Relaxed structures: P-3m1 Nd2O3(0001) on P21/m PbTi3O7(001)

2 cells of Nd2O3(0001) on 1 of PbTi3O7(001), with [11-20] along [010]; the film is strained by −0.9% and −1.0% in the plane and +1.5% along its normal. The learned potential PET-MAD placed the film on the substrate, for up to three pairs of terminations. DFT then relaxed up to 6 Å on each side of the interface, with the rest of the substrate held and the rest of the film rigid, and the same atoms of each slab alone.

The interface (16 Nd, 52 O, 4 Pb and 12 Ti atoms), relaxed in r2SCAN+rVV10:
84
Lattice="3.8079 0 0 0 6.5848 0 0 0 60.48" pbc="T T F"
O 2.854 1.172 7.901
Pb 0.947 2.668 8.154
O 2.854 4.562 9.06
Ti 2.851 6.394 9.107
O 0.948 6.572 9.398
O 0.948 2.515 10.465
O 2.852 0.556 10.924
Ti 0.949 0.778 11.191
Pb 2.853 3.824 11.312
O 0.948 5.472 11.914
O 0.949 1.133 13.085
Ti 0.952 5.727 13.706
O 0.952 3.81 13.995
O 2.856 5.806 14.11
Ti 0.952 2.176 14.675
O 2.856 1.917 15.136
O 0.952 0.093 15.585
Ti 2.856 6.419 16.046
O 0.952 2.789 16.611
O 2.856 4.785 16.726
Ti 2.856 2.868 17.014
O 2.856 0.895 17.639
O 2.856 3.151 18.812
Pb 0.952 4.875 19.063
Ti 2.856 1.275 19.594
O 0.952 1.482 19.881
O 2.856 6.071 20.082
O 0.952 4.048 21.251
O 2.856 2.053 21.452
Ti 0.952 2.26 21.739
Pb 2.856 5.244 22.271
O 0.952 0.384 22.521
O 0.952 2.649 23.683
Ti 0.951 0.651 24.323
O 0.952 5.324 24.619
O 2.856 0.724 24.709
Ti 0.952 3.677 25.253
O 2.856 3.476 25.724
O 0.952 1.645 26.165
Ti 2.856 1.438 26.69
O 0.952 4.313 27.241
Ti 2.858 4.482 27.545
O 2.855 6.387 27.48
O 2.855 2.424 28.19
O 2.858 4.638 29.332
Nd 2.856 0.237 30.031
Nd 0.955 3.469 30.176
O 0.952 1.254 30.321
O 0.956 5.429 31.51
O 2.857 2.742 31.59
Nd 0.955 1.423 33.01
Nd 2.858 4.649 33.084
O 2.859 0.323 33.613
O 0.954 3.54 33.784
O 0.954 1.376 35.469
O 2.858 4.668 35.469
Nd 2.859 0.28 36.131
Nd 0.955 3.572 36.131
O 2.858 2.474 37.636
O 0.954 5.766 37.636
Nd 0.956 1.377 39.14
Nd 2.86 4.669 39.14
O 2.861 0.281 39.803
O 0.957 3.573 39.803
O 0.954 1.376 41.54
O 2.858 4.668 41.54
Nd 2.859 0.28 42.202
Nd 0.955 3.572 42.202
O 2.858 2.474 43.706
O 0.954 5.766 43.706
Nd 0.956 1.377 45.21
Nd 2.86 4.669 45.21
O 2.861 0.281 45.874
O 0.957 3.573 45.874
O 0.956 1.377 47.678
O 2.86 4.67 47.678
Nd 2.858 0.28 48.391
Nd 0.954 3.572 48.391
O 2.864 2.479 49.942
O 0.96 5.772 49.942
Nd 0.956 1.376 51.523
Nd 2.86 4.668 51.523
O 2.863 0.28 52.228
O 0.959 3.572 52.228

The strained slab of P-3m1 Nd2O3(0001) alone (16 Nd and 24 O atoms), relaxed in r2SCAN+rVV10:
40
Lattice="3.8079 0 0 0 6.5848 0 0 0 38.4" pbc="T T F"
O 0.958 1.429 7.891
O 2.862 4.721 7.891
Nd 2.862 0.334 8.557
Nd 0.958 3.626 8.557
O 2.862 2.525 10.081
O 0.958 5.818 10.081
Nd 0.958 1.425 11.582
Nd 2.862 4.717 11.582
O 2.862 0.33 12.248
O 0.958 3.622 12.248
O 0.957 1.425 13.998
O 2.861 4.717 13.998
Nd 2.863 0.329 14.659
Nd 0.959 3.621 14.659
O 2.862 2.523 16.164
O 0.958 5.815 16.164
Nd 0.959 1.425 17.668
Nd 2.863 4.718 17.668
O 2.864 0.33 18.332
O 0.96 3.622 18.332
O 0.957 1.425 20.068
O 2.861 4.717 20.068
Nd 2.863 0.329 20.73
Nd 0.959 3.621 20.73
O 2.862 2.523 22.235
O 0.958 5.815 22.235
Nd 0.959 1.425 23.739
Nd 2.863 4.718 23.739
O 2.864 0.33 24.402
O 0.96 3.622 24.402
O 0.96 1.426 26.207
O 2.864 4.718 26.207
Nd 2.862 0.329 26.92
Nd 0.958 3.621 26.92
O 2.867 2.528 28.47
O 0.963 5.821 28.47
Nd 0.96 1.425 30.051
Nd 2.864 4.717 30.051
O 2.866 0.329 30.757
O 0.962 3.621 30.757

The interface (16 Nd, 52 O, 4 Pb and 12 Ti atoms), relaxed in r2SCAN+rVV10:
84
Lattice="3.8079 0 0 0 6.5848 0 0 0 57.6" pbc="T T F"
O 0.955 0.889 6.574
O 0.955 3.872 7.053
Ti 0.956 5.826 7.301
O 2.858 5.766 7.594
Ti 0.956 2.302 7.851
O 2.858 1.983 8.433
O 0.954 6.561 9.06
Ti 2.859 6.417 9.47
O 0.954 2.863 9.851
O 2.86 4.82 10.183
Ti 2.854 2.895 10.316
O 2.855 0.94 10.98
O 2.856 3.151 12.14
Pb 0.952 4.875 12.39
Ti 2.856 1.275 12.921
O 0.952 1.482 13.209
O 2.856 6.071 13.41
O 0.952 4.048 14.579
O 2.856 2.053 14.78
Ti 0.952 2.26 15.067
Pb 2.856 5.244 15.598
O 0.952 0.384 15.849
O 0.952 2.64 17.022
Ti 0.952 0.667 17.646
O 0.952 5.335 17.935
O 2.856 0.746 18.05
Ti 0.952 3.701 18.615
O 2.856 3.442 19.076
O 0.952 1.618 19.525
Ti 2.856 1.359 19.986
O 0.952 4.314 20.551
O 2.856 6.31 20.666
Ti 2.856 4.393 20.955
O 2.857 2.439 21.583
O 2.855 4.677 22.756
Pb 0.952 6.468 22.896
Ti 2.86 2.88 23.571
O 2.855 1.038 23.942
O 0.951 2.974 23.923
O 0.952 5.639 25.003
O 2.856 3.61 25.499
Pb 2.856 0.013 25.906
Ti 0.952 3.64 25.884
O 0.952 2.153 26.943
O 0.952 4.708 27.485
Nd 2.856 3.411 28.597
Nd 0.952 0.125 28.773
O 2.856 1.215 29.124
O 2.856 5.316 29.956
O 0.952 2.865 30.116
Nd 2.856 1.542 31.552
Nd 0.952 4.67 31.628
O 0.952 0.372 32.03
O 2.856 3.623 32.388
O 2.855 1.437 34.051
O 0.951 4.729 34.051
Nd 0.953 0.341 34.713
Nd 2.857 3.633 34.713
O 0.952 2.535 36.218
O 2.856 5.827 36.218
Nd 2.857 1.438 37.722
Nd 0.953 4.73 37.722
O 0.954 0.342 38.385
O 2.858 3.634 38.385
O 2.855 1.437 40.122
O 0.951 4.729 40.122
Nd 0.953 0.341 40.784
Nd 2.857 3.633 40.784
O 0.952 2.535 42.288
O 2.856 5.827 42.288
Nd 2.857 1.438 43.792
Nd 0.953 4.73 43.792
O 0.954 0.342 44.456
O 2.858 3.634 44.456
O 2.857 1.438 46.26
O 0.954 4.731 46.26
Nd 0.952 0.341 46.973
Nd 2.856 3.633 46.973
O 0.957 2.541 48.524
O 2.861 5.833 48.524
Nd 2.858 1.437 50.105
Nd 0.954 4.729 50.105
O 0.956 0.341 50.81
O 2.86 3.633 50.81
